Relaxed structures: AlSb/GaSb on In0.875Ga0.125As(001)

Each layer is strained to the substrate's lattice, and an alloy is one quasirandom cell.

A superlattice of the two layers (Al6Ga6Sb12), relaxed in r2SCAN:
24
Lattice="4.2653 0 0 0 4.2653 0 0 0 37.4046" pbc="T T T"
Al 0 0 0.801
Sb 2.133 0 2.372
Al 2.133 2.133 3.943
Sb 0 2.133 5.514
Al 0 0 7.085
Sb 2.133 0 8.657
Al 2.133 2.133 10.229
Sb 0 2.133 11.801
Al 0 0 13.373
Sb 2.133 0 14.945
Al 2.133 2.133 16.518
Sb 0 2.133 18.087
Ga 0 0 19.637
Sb 2.133 0 21.182
Ga 2.133 2.133 22.728
Sb 0 2.133 24.274
Ga 0 0 25.819
Sb 2.133 0 27.365
Ga 2.133 2.133 28.911
Sb 0 2.133 30.455
Ga 0 0 31.999
Sb 2.133 0 33.544
Ga 2.133 2.133 35.089
Sb 0 2.133 36.638
